Relaxed structures from a DFT study of Al substituting for Ir at the Σ5 (310)[001] symmetric tilt grain boundary in CsCl-type IrAl

They can include metastable forms and reference structures, such as a clean host or a free molecule. Learned potentials proposed many of the starting structures, and made any amorphous part.

A slab (78 Al and 78 Ir atoms), relaxed in r2SCAN with the first 24 atoms held:
156
Lattice="8.9808 0 0 0 9.4666 0 0 0 38.58" pbc="T T F"
Al 1.499 7.913 16.852
Al 4.492 7.913 16.852
Al 7.486 7.913 16.852
Al 1.499 1.309 17.515
Al 4.492 1.309 17.515
Al 7.486 1.309 17.515
Ir 0.002 5.98 17.542
Ir 2.995 5.98 17.542
Ir 5.989 5.98 17.542
Al 1.499 4.112 18.808
Al 4.492 4.112 18.808
Al 7.486 4.112 18.808
Ir 0.002 9.014 18.815
Ir 2.995 9.014 18.815
Ir 5.989 9.014 18.815
Al 1.499 1.297 20.113
Al 4.492 1.297 20.113
Al 7.486 1.297 20.113
Ir 0.002 5.979 20.097
Ir 2.995 5.979 20.097
Ir 5.989 5.979 20.097
Al 1.499 7.908 20.777
Al 4.492 7.908 20.777
Al 7.486 7.908 20.777
Al 1.5 5.068 6.491
Al 4.495 5.068 6.491
Al 7.487 5.069 6.491
Ir 0.004 3.244 7.345
Ir 2.999 3.244 7.345
Ir 5.993 3.244 7.346
Al 1.5 1.3 8.037
Al 4.494 1.299 8.037
Al 7.488 1.299 8.037
Ir 0.003 6.151 8.192
Ir 2.996 6.15 8.191
Ir 5.991 6.151 8.192
Al 1.5 4.263 9.109
Al 4.494 4.264 9.11
Al 7.487 4.264 9.11
Ir 0.002 8.998 9.115
Ir 2.995 8.998 9.115
Ir 5.988 8.998 9.115
Al 1.499 7.116 9.977
Al 4.493 7.115 9.978
Al 7.487 7.116 9.978
Ir 0.003 2.339 10.098
Ir 2.997 2.339 10.098
Ir 5.99 2.339 10.098
Al 1.499 0.417 10.931
Al 4.493 0.417 10.931
Al 7.486 0.416 10.931
Ir 0.003 5.189 11.028
Ir 2.996 5.189 11.028
Ir 5.99 5.19 11.028
Al 1.499 3.266 11.929
Al 4.493 3.266 11.929
Al 7.486 3.266 11.93
Ir 0.003 7.992 11.965
Ir 2.996 7.993 11.965
Ir 5.989 7.992 11.965
Ir 0.002 1.348 12.907
Ir 2.996 1.349 12.908
Ir 5.989 1.349 12.908
Al 1.499 6.11 12.904
Al 4.492 6.11 12.905
Al 7.486 6.11 12.905
Ir 0.002 4.193 13.834
Ir 2.996 4.193 13.833
Ir 5.989 4.193 13.834
Al 1.499 8.909 13.83
Al 4.492 8.909 13.831
Al 7.486 8.908 13.831
Al 1.499 2.301 14.8
Al 4.493 2.301 14.801
Al 7.486 2.301 14.801
Ir 0.002 7.038 14.795
Ir 2.995 7.038 14.795
Ir 5.989 7.038 14.795
Ir 0.002 0.34 15.744
Ir 2.995 0.34 15.744
Ir 5.989 0.34 15.744
Al 1.499 5.125 15.734
Al 4.492 5.125 15.734
Al 7.486 5.125 15.734
Ir 0.003 3.209 16.715
Ir 2.996 3.208 16.715
Ir 5.99 3.209 16.715
Ir 0.002 3.203 20.903
Ir 2.995 3.203 20.904
Ir 5.989 3.203 20.903
Ir 0.002 0.331 21.889
Ir 2.996 0.331 21.889
Ir 5.989 0.331 21.889
Al 1.498 5.121 21.896
Al 4.492 5.121 21.896
Al 7.486 5.121 21.896
Al 1.499 2.296 22.81
Al 4.493 2.296 22.81
Al 7.486 2.296 22.81
Ir 0.002 7.03 22.853
Ir 2.996 7.03 22.853
Ir 5.989 7.03 22.853
Ir 0.002 4.183 23.789
Ir 2.996 4.183 23.789
Ir 5.989 4.183 23.789
Al 1.499 8.89 23.808
Al 4.493 8.89 23.808
Al 7.486 8.89 23.808
Ir 0.003 1.346 24.708
Ir 2.997 1.346 24.708
Ir 5.99 1.346 24.708
Al 1.499 6.098 24.734
Al 4.493 6.098 24.734
Al 7.487 6.098 24.734
Al 1.5 3.261 25.683
Al 4.494 3.261 25.683
Al 7.487 3.261 25.683
Ir 0.003 7.982 25.703
Ir 2.996 7.982 25.702
Ir 5.99 7.982 25.703
Al 4.494 0.422 26.65
Ir 0.003 5.151 26.605
Ir 2.997 5.151 26.605
Ir 5.99 5.151 26.605
Al 1.501 0.422 26.651
Al 7.487 0.422 26.651
Ir 0.004 2.34 27.537
Ir 2.998 2.34 27.536
Ir 5.991 2.34 27.537
Al 1.501 7.04 27.66
Al 4.494 7.04 27.66
Al 7.488 7.04 27.66
Ir 0.004 8.967 28.494
Ir 2.998 8.967 28.494
Ir 5.991 8.967 28.494
Al 1.5 4.286 28.592
Al 4.494 4.286 28.593
Al 7.487 4.286 28.592
Al 1.501 1.416 29.47
Al 4.494 1.416 29.471
Al 7.488 1.416 29.471
Ir 0.003 6.163 29.474
Ir 2.996 6.163 29.474
Ir 5.99 6.163 29.474
Ir 0.005 3.305 30.367
Ir 2.997 3.305 30.368
Ir 5.991 3.305 30.368
Al 1.5 7.921 30.559
Al 4.495 7.922 30.559
Al 7.488 7.923 30.558
Ir 0.005 0.407 31.243
Ir 2.998 0.406 31.243
Ir 5.992 0.408 31.244
Al 1.502 2.236 32.083
Al 4.494 2.236 32.083
Al 7.489 2.236 32.083

A slab (79 Al and 77 Ir atoms), relaxed in r2SCAN with the first 24 atoms held:
156
Lattice="8.9808 0 0 0 9.4666 0 0 0 38.58" pbc="T T F"
Al 1.499 7.913 16.852
Al 4.492 7.913 16.852
Al 7.486 7.913 16.852
Al 1.499 1.309 17.515
Al 4.492 1.309 17.515
Al 7.486 1.309 17.515
Ir 0.002 5.98 17.542
Ir 2.995 5.98 17.542
Ir 5.989 5.98 17.542
Al 1.499 4.112 18.808
Al 4.492 4.112 18.808
Al 7.486 4.112 18.808
Ir 0.002 9.014 18.815
Ir 2.995 9.014 18.815
Ir 5.989 9.014 18.815
Al 1.499 1.297 20.113
Al 4.492 1.297 20.113
Al 7.486 1.297 20.113
Ir 0.002 5.979 20.097
Ir 2.995 5.979 20.097
Ir 5.989 5.979 20.097
Al 1.499 7.908 20.777
Al 4.492 7.908 20.777
Al 7.486 7.908 20.777
Al 1.482 4.963 6.522
Al 4.513 4.965 6.521
Al 7.489 5.117 6.473
Ir 6.04 3.248 7.357
Ir 8.937 3.248 7.357
Al 7.486 1.251 8.027
Al 1.45 1.384 8.103
Al 4.546 1.384 8.102
Ir 2.998 6.042 8.129
Ir 0.011 6.138 8.205
Ir 5.983 6.137 8.204
Al 1.524 4.208 9.071
Al 4.471 4.208 9.071
Al 7.488 4.287 9.139
Ir 0.006 8.991 9.125
Ir 5.986 8.992 9.126
Ir 2.998 9.095 9.091
Al 1.538 7.128 9.938
Al 4.456 7.128 9.938
Al 7.487 7.112 9.979
Ir 5.997 2.345 10.104
Ir 8.978 2.344 10.104
Ir 2.997 2.376 10.068
Al 1.5 0.422 10.943
Al 4.493 0.422 10.944
Al 7.487 0.413 10.937
Ir 0.016 5.191 11.025
Ir 2.998 5.194 11.002
Ir 5.979 5.19 11.025
Al 1.502 3.267 11.931
Al 4.491 3.268 11.931
Al 7.487 3.279 11.939
Ir 2.997 7.992 11.946
Ir 0.008 7.99 11.961
Ir 5.985 7.99 11.961
Ir 0.003 1.349 12.908
Ir 2.997 1.342 12.917
Ir 5.99 1.35 12.908
Al 1.505 6.108 12.895
Al 4.488 6.108 12.895
Al 7.487 6.107 12.895
Ir 0.005 4.194 13.835
Ir 2.997 4.191 13.825
Ir 5.988 4.194 13.835
Al 1.5 8.906 13.83
Al 4.492 8.906 13.83
Al 7.486 8.904 13.825
Al 1.499 2.298 14.803
Al 4.493 2.298 14.803
Al 7.487 2.301 14.802
Ir 0.003 7.035 14.792
Ir 2.996 7.035 14.79
Ir 5.989 7.035 14.792
Ir 0.002 0.338 15.743
Ir 5.989 0.338 15.743
Al 1.5 5.125 15.732
Al 4.492 5.125 15.732
Al 7.486 5.125 15.733
Ir 2.996 0.332 15.752
Ir 0.003 3.208 16.716
Ir 2.996 3.208 16.714
Ir 5.989 3.208 16.716
Ir 0.002 3.202 20.907
Ir 2.994 3.202 20.907
Ir 5.989 3.202 20.904
Ir 0.002 0.332 21.892
Ir 2.994 0.332 21.893
Ir 5.989 0.332 21.89
Al 1.498 5.12 21.897
Al 4.492 5.12 21.896
Al 7.486 5.12 21.896
Al 1.499 2.296 22.814
Al 4.491 2.296 22.812
Al 7.487 2.296 22.812
Ir 0.003 7.029 22.856
Ir 2.994 7.029 22.856
Ir 5.989 7.03 22.853
Ir 0.004 4.186 23.802
Ir 2.994 4.186 23.802
Ir 5.989 4.183 23.79
Al 1.499 8.894 23.806
Al 4.49 8.895 23.802
Al 7.488 8.895 23.802
Ir 0.004 1.349 24.721
Ir 2.994 1.349 24.722
Ir 5.989 1.348 24.711
Al 1.499 6.098 24.738
Al 4.494 6.098 24.731
Al 7.484 6.099 24.731
Al 1.499 3.26 25.691
Al 4.491 3.261 25.684
Al 7.488 3.261 25.684
Ir 0.002 7.984 25.703
Ir 2.996 7.983 25.703
Ir 5.989 7.987 25.695
Al 4.494 0.423 26.648
Al 7.485 0.423 26.647
Ir 5.989 5.148 26.607
Ir 3.002 5.162 26.63
Ir 8.977 5.163 26.63
Al 1.5 0.422 26.657
Ir 5.99 2.346 27.538
Ir 3.002 2.339 27.567
Ir 8.977 2.339 27.567
Al 4.516 7.049 27.64
Al 7.463 7.049 27.64
Al 1.5 7.045 27.654
Al 1.5 4.251 28.534
Ir 3.001 8.955 28.504
Ir 5.991 8.969 28.495
Ir 8.98 8.956 28.503
Al 4.498 4.294 28.607
Al 7.482 4.293 28.607
Al 1.5 1.421 29.481
Al 4.519 1.402 29.467
Al 7.461 1.403 29.467
Ir 0.005 6.178 29.513
Ir 2.996 6.176 29.516
Ir 5.991 6.185 29.481
Ir 3 3.334 30.429
Ir 5.989 3.307 30.38
Ir 8.98 3.337 30.43
Al 1.499 8.019 30.547
Al 4.499 7.938 30.585
Al 7.482 7.939 30.585
Ir 3.017 0.452 31.25
Ir 8.963 0.453 31.249
Al 1.5 5.133 31.198
Ir 5.99 0.41 31.256
Al 1.5 2.189 32.125
Al 4.529 2.241 32.113
Al 7.451 2.242 32.113

A slab (79 Al and 77 Ir atoms), relaxed in r2SCAN with the first 24 atoms held:
156
Lattice="8.9808 0 0 0 9.4666 0 0 0 38.58" pbc="T T F"
Al 1.499 7.913 16.852
Al 4.492 7.913 16.852
Al 7.486 7.913 16.852
Al 1.499 1.309 17.515
Al 4.492 1.309 17.515
Al 7.486 1.309 17.515
Ir 0.002 5.98 17.542
Ir 2.995 5.98 17.542
Ir 5.989 5.98 17.542
Al 1.499 4.112 18.808
Al 4.492 4.112 18.808
Al 7.486 4.112 18.808
Ir 0.002 9.014 18.815
Ir 2.995 9.014 18.815
Ir 5.989 9.014 18.815
Al 1.499 1.297 20.113
Al 4.492 1.297 20.113
Al 7.486 1.297 20.113
Ir 0.002 5.979 20.097
Ir 2.995 5.979 20.097
Ir 5.989 5.979 20.097
Al 1.499 7.908 20.777
Al 4.492 7.908 20.777
Al 7.486 7.908 20.777
Al 1.471 5.07 6.499
Al 4.529 5.058 6.454
Al 7.458 5.086 6.53
Ir 8.972 3.304 7.332
Ir 5.988 3.239 7.358
Ir 3.009 3.308 7.356
Al 1.381 7.873 7.454
Al 4.481 1.298 8.015
Al 7.449 1.316 8.062
Al 1.542 1.39 8.076
Ir 5.975 6.128 8.188
Ir 2.956 6.178 8.153
Al 4.516 4.24 9.131
Al 1.473 4.283 9.115
Al 7.496 4.285 9.117
Ir 0.022 9.035 9.079
Ir 2.992 8.987 9.083
Ir 5.989 8.976 9.107
Al 7.586 7.08 9.845
Al 1.451 7.06 10.026
Al 4.492 7.115 9.989
Ir 3.001 2.326 10.099
Ir 5.995 2.336 10.104
Ir 8.977 2.35 10.092
Al 1.506 0.425 10.945
Al 4.514 0.415 10.946
Al 7.457 0.419 10.951
Ir 3 5.19 10.996
Ir 5.998 5.202 11.021
Ir 8.975 5.195 11.012
Al 1.497 3.267 11.933
Al 4.5 3.272 11.934
Al 7.485 3.267 11.941
Ir 2.995 7.995 11.948
Ir 8.972 8.007 11.931
Ir 5.998 7.985 11.955
Ir 2.998 1.35 12.908
Ir 0.001 1.353 12.902
Ir 5.988 1.353 12.916
Al 1.497 6.11 12.905
Al 4.494 6.112 12.9
Al 7.487 6.113 12.907
Ir 0.004 4.189 13.844
Ir 2.995 4.197 13.819
Ir 5.991 4.196 13.832
Al 1.496 8.906 13.823
Al 4.498 8.903 13.824
Al 7.484 8.908 13.829
Al 1.501 2.299 14.803
Al 4.491 2.303 14.805
Al 7.486 2.299 14.807
Ir 0.002 7.041 14.784
Ir 2.996 7.039 14.788
Ir 5.989 7.037 14.794
Ir 0.002 0.34 15.738
Ir 2.995 0.339 15.738
Ir 5.989 0.339 15.743
Al 1.501 5.128 15.734
Al 4.491 5.127 15.733
Al 7.485 5.128 15.736
Ir 0.004 3.208 16.722
Ir 2.994 3.209 16.712
Ir 5.991 3.209 16.716
Ir 0.002 3.203 20.902
Ir 2.996 3.203 20.903
Ir 5.989 3.203 20.903
Ir 0.002 0.331 21.89
Ir 2.995 0.331 21.89
Ir 5.989 0.331 21.89
Al 1.499 5.12 21.896
Al 4.492 5.12 21.896
Al 7.485 5.12 21.896
Al 1.499 2.296 22.81
Al 4.492 2.296 22.81
Al 7.486 2.296 22.81
Ir 0.002 7.029 22.852
Ir 2.995 7.029 22.853
Ir 5.989 7.029 22.853
Ir 0.002 4.183 23.788
Ir 2.995 4.183 23.789
Ir 5.989 4.183 23.789
Al 1.498 8.89 23.808
Al 4.492 8.89 23.808
Al 7.486 8.89 23.807
Ir 0.002 1.346 24.708
Ir 2.996 1.346 24.708
Ir 5.989 1.346 24.708
Al 1.499 6.098 24.734
Al 4.492 6.098 24.734
Al 7.486 6.098 24.734
Al 1.499 3.26 25.683
Al 4.492 3.26 25.683
Al 7.486 3.26 25.683
Ir 0.002 7.981 25.702
Ir 2.995 7.981 25.702
Ir 5.989 7.981 25.702
Ir 0.002 5.15 26.604
Ir 2.996 5.151 26.605
Ir 5.989 5.151 26.605
Al 1.499 0.422 26.65
Al 4.493 0.422 26.65
Al 7.486 0.422 26.65
Ir 0.003 2.34 27.537
Ir 2.996 2.34 27.537
Ir 5.99 2.34 27.537
Al 1.499 7.039 27.66
Al 4.493 7.039 27.66
Al 7.486 7.039 27.66
Ir 0.003 8.966 28.493
Ir 2.996 8.966 28.494
Ir 5.99 8.966 28.494
Al 1.499 4.286 28.591
Al 4.493 4.286 28.591
Al 7.486 4.286 28.591
Al 1.499 1.416 29.47
Al 4.493 1.416 29.47
Al 7.487 1.416 29.47
Ir 0.002 6.162 29.473
Ir 2.995 6.162 29.474
Ir 5.989 6.162 29.474
Ir 0.003 3.305 30.367
Ir 2.996 3.305 30.367
Ir 5.99 3.305 30.367
Al 1.5 7.922 30.558
Al 4.493 7.922 30.558
Al 7.487 7.922 30.558
Ir 0.004 0.407 31.242
Ir 2.997 0.407 31.242
Ir 5.991 0.407 31.242
Al 1.5 2.236 32.082
Al 4.494 2.236 32.082
Al 7.487 2.236 32.082

A slab (79 Al and 77 Ir atoms), relaxed in r2SCAN with the first 24 atoms held:
156
Lattice="8.9808 0 0 0 9.4666 0 0 0 38.58" pbc="T T F"
Al 1.499 7.913 16.852
Al 4.492 7.913 16.852
Al 7.486 7.913 16.852
Al 1.499 1.309 17.515
Al 4.492 1.309 17.515
Al 7.486 1.309 17.515
Ir 0.002 5.98 17.542
Ir 2.995 5.98 17.542
Ir 5.989 5.98 17.542
Al 1.499 4.112 18.808
Al 4.492 4.112 18.808
Al 7.486 4.112 18.808
Ir 0.002 9.014 18.815
Ir 2.995 9.014 18.815
Ir 5.989 9.014 18.815
Al 1.499 1.297 20.113
Al 4.492 1.297 20.113
Al 7.486 1.297 20.113
Ir 0.002 5.979 20.097
Ir 2.995 5.979 20.097
Ir 5.989 5.979 20.097
Al 1.499 7.908 20.777
Al 4.492 7.908 20.777
Al 7.486 7.908 20.777
Al 1.501 5.067 6.49
Al 4.495 5.067 6.49
Al 7.488 5.067 6.489
Ir 0.005 3.242 7.343
Ir 2.999 3.242 7.343
Ir 5.993 3.242 7.343
Al 1.5 1.298 8.037
Al 4.494 1.298 8.037
Al 7.488 1.298 8.037
Ir 0.003 6.148 8.191
Ir 2.997 6.148 8.19
Ir 5.991 6.148 8.19
Al 1.5 4.262 9.109
Al 4.494 4.262 9.108
Al 7.488 4.262 9.108
Ir 0.002 8.996 9.114
Ir 2.995 8.996 9.114
Ir 5.989 8.996 9.114
Al 1.5 7.114 9.976
Al 4.493 7.114 9.976
Al 7.487 7.114 9.977
Ir 0.004 2.338 10.097
Ir 2.997 2.338 10.097
Ir 5.991 2.338 10.097
Al 1.5 0.415 10.93
Al 4.493 0.415 10.93
Al 7.487 0.415 10.93
Ir 0.003 5.188 11.027
Ir 2.997 5.188 11.027
Ir 5.99 5.188 11.027
Al 1.5 3.264 11.929
Al 4.493 3.264 11.929
Al 7.487 3.264 11.929
Ir 0.003 7.991 11.964
Ir 2.996 7.991 11.964
Ir 5.99 7.991 11.964
Ir 0.002 1.347 12.906
Ir 2.996 1.347 12.907
Ir 5.99 1.347 12.906
Al 1.5 6.108 12.904
Al 4.493 6.108 12.904
Al 7.487 6.108 12.904
Ir 0.003 4.191 13.834
Ir 2.996 4.191 13.833
Ir 5.99 4.191 13.833
Al 1.499 8.907 13.83
Al 4.493 8.907 13.83
Al 7.486 8.907 13.83
Al 1.499 2.3 14.8
Al 4.493 2.3 14.8
Al 7.486 2.3 14.8
Ir 0.002 7.036 14.795
Ir 2.996 7.036 14.795
Ir 5.989 7.036 14.795
Ir 0.002 0.339 15.743
Ir 2.996 0.339 15.743
Ir 5.989 0.339 15.743
Al 1.499 5.124 15.733
Al 4.493 5.124 15.733
Al 7.486 5.124 15.733
Ir 0.003 3.208 16.717
Ir 2.997 3.208 16.715
Ir 5.989 3.208 16.716
Ir 0.001 3.203 20.9
Ir 2.995 3.203 20.905
Ir 5.99 3.204 20.909
Ir 0.001 0.333 21.893
Ir 2.996 0.331 21.891
Ir 5.989 0.331 21.892
Al 1.501 5.122 21.894
Al 4.493 5.122 21.897
Al 7.483 5.123 21.896
Al 1.499 2.295 22.809
Al 4.494 2.297 22.812
Al 7.485 2.296 22.811
Ir 0.002 7.032 22.855
Ir 2.996 7.031 22.853
Ir 5.988 7.03 22.857
Ir 0.002 4.184 23.784
Ir 2.996 4.186 23.791
Ir 5.99 4.189 23.804
Al 1.497 8.893 23.806
Al 4.494 8.89 23.812
Al 7.487 8.892 23.81
Ir 5.991 1.35 24.714
Ir 0.002 1.354 24.718
Ir 2.995 1.351 24.707
Al 1.502 6.101 24.728
Al 4.486 6.1 24.741
Al 7.487 6.1 24.734
Al 1.499 3.265 25.681
Al 4.491 3.267 25.689
Al 7.49 3.264 25.681
Ir 0.004 7.986 25.703
Ir 2.987 7.984 25.701
Ir 5.996 7.98 25.706
Al 1.498 0.428 26.642
Al 4.491 0.428 26.637
Al 7.494 0.426 26.649
Ir 2.984 5.148 26.615
Ir 0.011 5.176 26.622
Ir 5.989 5.163 26.631
Ir 2.989 2.345 27.536
Ir 5.992 2.33 27.552
Ir 0.014 2.364 27.562
Al 4.479 7.043 27.619
Al 1.46 7.014 27.71
Al 7.55 7.013 27.702
Al 7.525 4.258 28.515
Ir 0.008 8.944 28.484
Ir 5.993 8.939 28.489
Ir 3.002 8.958 28.477
Al 4.493 4.262 28.582
Al 1.413 4.384 28.665
Al 4.469 1.41 29.448
Al 1.531 1.388 29.454
Al 7.483 1.394 29.47
Ir 3.023 6.175 29.452
Ir 6.037 6.151 29.488
Ir 2.97 3.327 30.358
Ir 6.002 3.337 30.403
Ir 8.967 3.276 30.42
Al 1.562 7.943 30.459
Al 7.434 8 30.497
Al 4.494 7.931 30.574
Al 7.591 5.158 31.071
Ir 0.027 0.344 31.227
Ir 3.015 0.417 31.241
Ir 5.948 0.45 31.235
Al 7.497 2.132 32.111
Al 1.524 2.195 32.097
Al 4.46 2.273 32.079

A slab (78 Al and 78 Ir atoms), relaxed in r2SCAN with the first 24 atoms held:
156
Lattice="8.9808 0 0 0 9.4666 0 0 0 38.58" pbc="T T F"
Al 1.499 7.913 16.852
Al 4.492 7.913 16.852
Al 7.486 7.913 16.852
Al 1.499 1.309 17.515
Al 4.492 1.309 17.515
Al 7.486 1.309 17.515
Ir 0.002 5.98 17.542
Ir 2.995 5.98 17.542
Ir 5.989 5.98 17.542
Al 1.499 4.112 18.808
Al 4.492 4.112 18.808
Al 7.486 4.112 18.808
Ir 0.002 9.014 18.815
Ir 2.995 9.014 18.815
Ir 5.989 9.014 18.815
Al 1.499 1.297 20.113
Al 4.492 1.297 20.113
Al 7.486 1.297 20.113
Ir 0.002 5.979 20.097
Ir 2.995 5.979 20.097
Ir 5.989 5.979 20.097
Al 1.499 7.908 20.777
Al 4.492 7.908 20.777
Al 7.486 7.908 20.777
Al 1.483 4.963 6.523
Al 4.512 4.965 6.521
Al 7.489 5.117 6.474
Ir 6.039 3.249 7.357
Ir 8.938 3.248 7.358
Al 7.486 1.252 8.027
Al 1.451 1.385 8.104
Al 4.545 1.385 8.103
Ir 2.998 6.043 8.13
Ir 0.011 6.138 8.206
Ir 5.983 6.137 8.204
Al 1.524 4.209 9.072
Al 4.471 4.209 9.072
Al 7.488 4.288 9.139
Ir 0.006 8.991 9.125
Ir 5.986 8.992 9.127
Ir 2.998 9.095 9.092
Al 1.538 7.129 9.939
Al 4.456 7.129 9.938
Al 7.487 7.113 9.979
Ir 5.997 2.345 10.104
Ir 8.978 2.345 10.105
Ir 2.997 2.376 10.069
Al 1.5 0.422 10.943
Al 4.493 0.423 10.944
Al 7.487 0.413 10.937
Ir 0.015 5.191 11.026
Ir 2.997 5.195 11.003
Ir 5.979 5.191 11.026
Al 1.502 3.268 11.932
Al 4.491 3.268 11.931
Al 7.487 3.279 11.94
Ir 2.997 7.992 11.946
Ir 0.008 7.99 11.961
Ir 5.985 7.99 11.961
Ir 0.003 1.349 12.909
Ir 2.996 1.342 12.918
Ir 5.99 1.35 12.908
Al 1.505 6.108 12.895
Al 4.489 6.109 12.895
Al 7.487 6.108 12.895
Ir 0.005 4.194 13.836
Ir 2.996 4.191 13.826
Ir 5.988 4.194 13.835
Al 1.5 8.906 13.83
Al 4.492 8.906 13.83
Al 7.487 8.905 13.825
Al 1.499 2.298 14.803
Al 4.493 2.298 14.803
Al 7.486 2.301 14.802
Ir 0.003 7.035 14.792
Ir 2.996 7.035 14.79
Ir 5.989 7.035 14.792
Ir 0.002 0.338 15.743
Ir 5.989 0.338 15.743
Al 1.5 5.125 15.732
Al 4.492 5.125 15.732
Al 7.486 5.126 15.733
Ir 2.996 0.332 15.753
Ir 0.003 3.208 16.718
Ir 2.997 3.208 16.715
Ir 5.989 3.209 16.715
Ir 0.003 3.204 20.911
Ir 2.994 3.204 20.911
Ir 5.989 3.2 20.905
Ir 0.002 0.332 21.894
Ir 2.995 0.332 21.895
Ir 5.989 0.33 21.89
Al 1.499 5.12 21.896
Al 4.493 5.119 21.894
Al 7.485 5.119 21.894
Al 1.499 2.293 22.815
Al 4.492 2.292 22.813
Al 7.486 2.292 22.813
Ir 0.003 7.03 22.853
Ir 2.994 7.03 22.853
Ir 5.989 7.03 22.85
Ir 0.003 4.184 23.798
Ir 2.995 4.184 23.798
Ir 5.989 4.181 23.787
Al 1.499 8.893 23.808
Al 4.492 8.892 23.806
Al 7.486 8.892 23.806
Ir 0.003 1.345 24.72
Ir 2.995 1.345 24.721
Ir 5.989 1.341 24.712
Al 1.499 6.098 24.73
Al 4.495 6.102 24.722
Al 7.484 6.102 24.722
Al 1.499 3.254 25.686
Al 4.494 3.253 25.68
Al 7.484 3.253 25.679
Ir 0.004 7.98 25.703
Ir 2.994 7.98 25.703
Ir 5.989 7.981 25.702
Ir 3.008 5.165 26.609
Ir 5.989 5.153 26.594
Ir 8.97 5.165 26.608
Al 1.499 0.416 26.662
Al 4.487 0.406 26.66
Al 7.492 0.406 26.659
Ir 3.011 2.326 27.55
Ir 5.99 2.332 27.529
Ir 8.968 2.325 27.549
Al 1.499 7.04 27.663
Al 4.504 7.045 27.66
Al 7.475 7.045 27.66
Al 1.499 4.252 28.48
Ir 0.011 8.942 28.514
Ir 2.989 8.941 28.514
Ir 5.99 8.961 28.502
Al 4.514 4.306 28.564
Al 7.464 4.306 28.564
Al 1.5 1.425 29.477
Al 4.496 1.381 29.468
Al 7.483 1.381 29.468
Ir 0.042 6.133 29.512
Ir 2.955 6.134 29.515
Ir 5.989 6.186 29.49
Ir 5.989 3.29 30.338
Ir 3.005 3.378 30.323
Ir 8.973 3.377 30.321
Al 4.453 7.956 30.562
Al 7.527 7.956 30.56
Al 1.498 7.809 30.878
Ir 5.99 0.403 31.25
Ir 0.048 0.466 31.26
Ir 2.953 0.466 31.26
Ir 1.496 5.123 31.549
Al 4.5 2.237 32.059
Al 7.479 2.237 32.058
Al 1.5 2.463 32.144
